Relaxed structures: P21/c Sr2B2O5(001) on I-42d CuGaSe2(110)

2 cells of Sr2B2O5(001) on 2 of CuGaSe2(110), with [100] along [1-10]; the film is strained by +3.5% and +2.5% in the plane and −1.9% along its normal. The learned potential PET-MAD placed the film on the substrate, for up to three pairs of terminations. DFT then relaxed up to 6 Å on each side of the interface, with the rest of the substrate held and the rest of the film rigid, and the same atoms of each slab alone.

The interface (32 B, 24 Cu, 24 Ga, 80 O, 48 Se and 32 Sr atoms), relaxed in r2SCAN+rVV10:
240
Lattice="4.6083 6.4309 0 -8.9742 6.4309 0 0 0 60.48" pbc="T T F"
Se -3.401 2.473 7.607
Se -5.584 8.904 7.607
Se -7.938 5.701 7.948
Se -1.146 5.7 7.948
Ga -5.898 6.819 8.527
Ga 0.893 6.819 8.527
Cu -1.494 3.41 8.552
Cu -3.676 9.841 8.552
Cu -6.474 9.459 9.748
Cu 0.317 9.459 9.748
Ga -2.25 6.434 9.946
Ga 4.541 6.435 9.946
Se 0.098 2.423 9.961
Se -4.485 5.522 9.957
Se 2.306 5.522 9.957
Se -2.085 8.853 9.961
Ga -1.067 3.226 11.916
Se -7.863 5.647 11.936
Se -1.071 5.647 11.936
Cu -5.586 6.423 11.902
Cu 1.205 6.423 11.902
Se -5.537 8.832 11.892
Se 1.254 8.832 11.892
Ga -3.25 9.657 11.916
Cu 0 0 13.895
Se 0.021 2.399 13.91
Ga -4.487 3.215 13.895
Ga 2.304 3.215 13.895
Se -4.448 5.639 13.88
Se 2.343 5.639 13.88
Cu -2.183 6.431 13.895
Se -2.161 8.83 13.91
Se -3.356 2.424 15.888
Cu -1.091 3.215 15.873
Se -1.07 5.615 15.857
Ga -5.579 6.431 15.873
Ga 1.213 6.431 15.873
Se -5.539 8.855 15.888
Cu -3.274 9.646 15.873
Se -3.253 12.045 15.857
Se 0.039 2.424 17.835
Se -2.144 8.855 17.835
Ga 0 0 17.851
Cu -4.487 3.215 17.851
Cu 2.304 3.215 17.851
Se -4.466 5.615 17.866
Se 2.326 5.615 17.866
Ga -2.183 6.431 17.851
Ga -1.091 3.215 19.829
Se -7.843 5.639 19.844
Se -1.052 5.639 19.844
Cu -5.579 6.431 19.829
Cu 1.213 6.431 19.829
Se -5.557 8.83 19.813
Se 1.234 8.83 19.813
Ga -3.274 9.646 19.829
Cu 0 0 21.807
Se 0.021 2.399 21.822
Ga -4.487 3.215 21.807
Ga 2.304 3.215 21.807
Se -4.448 5.639 21.791
Se 2.343 5.639 21.791
Cu -2.183 6.431 21.807
Se -2.161 8.83 21.822
Se -3.356 2.424 23.8
Cu -1.091 3.215 23.784
Se -1.07 5.615 23.769
Ga -5.579 6.431 23.784
Ga 1.213 6.431 23.784
Se -5.539 8.855 23.8
Cu -3.274 9.646 23.784
Se -3.253 12.045 23.769
Se 0.051 2.413 25.712
Se -2.135 8.844 25.709
Se -4.446 5.597 25.758
Se 2.347 5.593 25.754
Ga -8.961 6.422 25.779
Ga -2.17 6.423 25.781
Cu -6.657 9.625 25.795
Cu 0.129 9.631 25.786
Ga -1.122 3.215 27.659
Cu -5.522 6.417 27.712
Cu 1.261 6.416 27.7
Ga -3.316 9.639 27.653
Se -7.777 5.62 27.76
Se -0.993 5.626 27.771
Se -5.582 8.808 27.793
Se 1.219 8.809 27.77
Se 0.005 2.369 29.603
Ga -4.597 3.371 29.639
Se -2.164 8.778 29.582
Ga 2.182 3.387 29.665
Se -4.395 5.693 29.686
Se 2.403 5.705 29.665
Cu -8.879 6.379 29.701
Cu -2.106 6.361 29.733
O -6.256 9.186 31.413
O 0.554 9.151 31.37
O -8.289 6.13 31.709
O -1.545 6.064 31.821
Sr -1.508 3.379 32.064
Sr -5.913 6.507 32.128
Sr 0.868 6.455 32.106
Sr -3.658 9.708 32.06
B 1.934 3.033 32.536
B 4.2 6.214 32.516
B -0.244 9.392 32.484
B -2.674 6.22 32.572
O -1.264 10.253 32.639
O 0.942 3.931 32.685
O 3.321 7.234 32.702
O -3.448 7.32 32.775
O -3.103 5.022 33.258
O -4.958 11.418 33.266
O 0.201 8.526 33.536
O -6.622 8.634 33.609
B -2.835 4.438 34.535
O -1.752 3.613 34.625
B -7.09 7.734 34.618
B -0.315 7.771 34.626
B -4.978 10.955 34.598
O -6.293 6.636 34.729
O 0.443 6.681 34.944
O -4.065 9.987 34.938
Sr 2.946 7.547 35.142
Sr -1.541 10.661 35.164
Sr 0.675 4.188 35.335
Sr -3.843 7.41 35.338
O -1.397 8.171 35.333
O 0.808 1.599 35.385
O -3.707 4.742 35.528
O 3.091 5.053 35.461
O 2.274 8.099 37.389
O -2.213 11.314 37.389
Sr -0.514 7.258 37.504
Sr -5.001 10.474 37.504
O -0.516 4.718 37.63
O -5.003 7.934 37.63
O 1.55 3.537 37.707
O -2.937 6.752 37.707
Sr -2.97 4.131 37.793
Sr -7.457 7.346 37.793
B 0.339 3.866 38.245
B -4.148 7.082 38.245
B 2.548 7.168 38.345
B -1.939 10.384 38.345
O 3.692 6.439 38.467
O -0.795 9.655 38.467
O 1.431 6.98 39.234
O -3.057 10.195 39.234
O 0.032 3.147 39.43
O -4.455 6.363 39.43
O -2.227 3.697 40.197
O -6.714 6.913 40.197
B -1.086 2.963 40.32
B -5.573 6.179 40.32
B 1.126 6.264 40.42
B -3.361 9.479 40.42
Sr -0.055 9.214 40.87
Sr -4.542 12.429 40.87
O 1.981 5.41 41.031
O -0.083 6.595 40.964
O -2.506 8.626 41.031
O -4.57 9.81 40.964
Sr 1.978 2.873 41.16
Sr -2.509 6.089 41.16
O -0.816 2.03 41.275
O -5.304 5.245 41.275
O 0.643 8.777 43.174
O -3.844 11.992 43.174
Sr 0.759 5.919 43.285
Sr -3.728 9.135 43.285
O -1.673 5.065 43.392
O -6.16 8.28 43.392
O 1.078 3.481 43.5
O -3.409 6.697 43.5
Sr -1.417 2.572 43.58
Sr -5.904 5.788 43.58
B -2.728 5.632 44.023
B -7.215 8.847 44.023
B -0.316 8.765 44.138
B -4.803 11.981 44.138
O 3.141 6.432 44.264
O -1.346 9.648 44.264
O -0.153 7.641 45.025
O -4.64 10.857 45.025
O 1.189 1.899 45.215
O -3.298 5.114 45.215
O -2.103 3.108 45.976
O -6.591 6.324 45.976
B -3.134 3.99 46.103
B -7.621 7.206 46.103
B -0.72 7.122 46.216
B -5.207 10.337 46.216
O -0.042 6.053 46.734
Sr 2.458 6.964 46.662
O -4.529 9.269 46.734
Sr -2.029 10.179 46.662
O 2.716 4.475 46.854
O -1.771 7.69 46.854
Sr 0.279 3.619 46.955
Sr -4.208 6.834 46.955
O 0.396 0.765 47.069
O -4.091 3.98 47.069
O 1.794 7.512 48.923
O -2.693 10.727 48.923
Sr -0.95 6.666 49.094
Sr -5.437 9.882 49.094
O -0.964 4.131 49.151
O -5.451 7.346 49.151
O 1.105 2.926 49.355
Sr -3.401 3.494 49.351
O -3.382 6.142 49.355
Sr -7.888 6.71 49.351
B -0.15 3.262 49.799
B -4.637 6.477 49.799
B 2.082 6.619 49.91
B -2.405 9.834 49.91
O 3.237 5.888 50.016
O -1.25 9.104 50.016
O 0.996 6.493 50.826
O -3.491 9.708 50.826
O -0.552 2.533 50.933
O -5.039 5.749 50.933
O -2.768 3.048 51.841
O -7.255 6.263 51.841
B -1.599 2.337 51.939
B -6.086 5.552 51.939
B 0.547 5.689 51.948
B -3.941 8.905 51.948
O -0.71 6.054 52.322
O -5.197 9.27 52.322
Sr 1.403 2.314 52.45
Sr 3.777 5.436 52.363
Sr -3.084 5.53 52.45
Sr -0.71 8.652 52.363
O 1.371 4.758 52.465
O -3.116 7.973 52.465
O -1.178 1.448 52.858
O -5.665 4.663 52.858

The strained slab of P21/c Sr2B2O5(001) alone (32 B, 80 O and 32 Sr atoms), relaxed in r2SCAN+rVV10:
144
Lattice="4.6083 6.4309 0 -8.9742 6.4309 0 0 0 34.56" pbc="T T F"
O -3.537 2.906 6.647
O -8.024 6.122 6.647
O -1.242 5.842 7.037
O -5.729 9.058 7.037
Sr -1.114 3.347 7.138
Sr -5.602 6.562 7.138
Sr 1.081 6.593 7.09
Sr -3.406 9.808 7.09
O 1.346 4.179 7.219
O -3.141 7.394 7.219
B 2.104 3.102 7.578
B -2.383 6.318 7.578
B 0.093 9.447 7.566
B -4.394 12.663 7.566
O 3.529 7.11 7.662
O -0.958 10.325 7.662
O 0.251 8.403 8.58
O -4.236 11.619 8.58
O 1.507 2.413 8.702
O -2.98 5.629 8.702
O -1.667 3.709 9.494
O -6.154 6.925 9.494
B -2.743 4.553 9.606
B -7.23 7.769 9.606
B -0.292 7.768 9.709
B -4.779 10.984 9.709
O 0.441 6.684 10.131
O -4.046 9.9 10.131
Sr 2.95 7.543 10.161
Sr -1.537 10.758 10.161
Sr 0.72 4.212 10.413
O 3.111 5.028 10.373
Sr -3.767 7.427 10.413
O -1.376 8.243 10.373
O 0.8 1.298 10.586
O -3.687 4.513 10.586
O 2.295 8.073 12.442
O -2.192 11.288 12.442
Sr -0.492 7.233 12.557
Sr -4.979 10.448 12.557
O -0.494 4.692 12.683
O -4.981 7.908 12.683
O 1.572 3.511 12.76
Sr -2.948 4.105 12.846
O -2.915 6.726 12.76
Sr -7.435 7.321 12.846
B 0.36 3.84 13.298
B -4.127 7.056 13.298
B 2.57 7.142 13.398
B -1.917 10.358 13.398
O 3.714 6.413 13.52
O -0.773 9.629 13.52
O 1.452 6.954 14.287
O -3.035 10.169 14.287
O 0.054 3.121 14.483
O -4.433 6.337 14.483
O -2.205 3.671 15.25
O -6.692 6.887 15.25
B -1.064 2.937 15.373
B -5.551 6.153 15.373
B 1.147 6.238 15.473
B -3.34 9.453 15.473
Sr -0.034 9.188 15.923
Sr -4.521 12.403 15.923
O -0.061 6.569 16.017
O -4.548 9.784 16.017
O 2.003 5.384 16.084
O -2.484 8.6 16.084
Sr 1.999 2.847 16.213
Sr -2.488 6.063 16.213
O -0.795 2.004 16.328
O -5.282 5.219 16.328
O 0.665 8.751 18.227
O -3.822 11.966 18.227
Sr 0.781 5.893 18.338
Sr -3.706 9.109 18.338
O -1.651 5.039 18.445
O -6.138 8.254 18.445
Sr -1.395 2.546 18.633
O 1.1 3.455 18.553
Sr -5.882 5.762 18.633
O -3.387 6.671 18.553
B -2.706 5.606 19.076
B -7.194 8.821 19.076
B -0.294 8.739 19.191
B -4.781 11.955 19.191
O 3.163 6.406 19.317
O -1.324 9.622 19.317
O -0.131 7.615 20.078
O -4.618 10.831 20.078
O 1.211 1.873 20.268
O -3.276 5.088 20.268
O -2.082 3.082 21.029
O -6.569 6.298 21.029
B -3.112 3.964 21.156
B -7.599 7.18 21.156
B -0.698 7.096 21.269
B -5.186 10.311 21.269
Sr 2.48 6.938 21.715
Sr -2.007 10.153 21.715
O -0.02 6.027 21.787
O -4.507 9.243 21.787
O 2.737 4.449 21.907
O -1.75 7.664 21.907
Sr 0.301 3.593 22.008
Sr -4.186 6.808 22.008
O 0.418 0.739 22.122
O -4.069 3.954 22.122
O 1.816 7.486 23.977
O -2.671 10.701 23.977
Sr -0.929 6.64 24.147
Sr -5.416 9.856 24.147
O -0.942 4.105 24.204
O -5.429 7.321 24.204
O 1.127 2.9 24.408
Sr -3.379 3.468 24.404
O -3.36 6.116 24.408
Sr -7.866 6.684 24.404
B -0.128 3.236 24.852
B -4.615 6.451 24.852
B 2.103 6.593 24.963
B -2.384 9.808 24.963
O 3.259 5.862 25.07
O -1.228 9.078 25.07
O 1.018 6.467 25.879
O -3.47 9.682 25.879
O -0.531 2.507 25.986
O -5.018 5.723 25.986
O -2.746 3.022 26.894
O -7.234 6.237 26.894
B -1.577 2.311 26.992
B -6.064 5.526 26.992
B 0.568 5.663 27.001
B -3.919 8.879 27.001
Sr 3.799 5.41 27.416
O -0.688 6.029 27.375
Sr -0.689 8.626 27.416
O -5.175 9.244 27.375
Sr 1.425 2.288 27.503
O 1.392 4.732 27.518
Sr -3.062 5.503 27.503
O -3.095 7.947 27.518
O -1.156 1.422 27.911
O -5.643 4.637 27.911
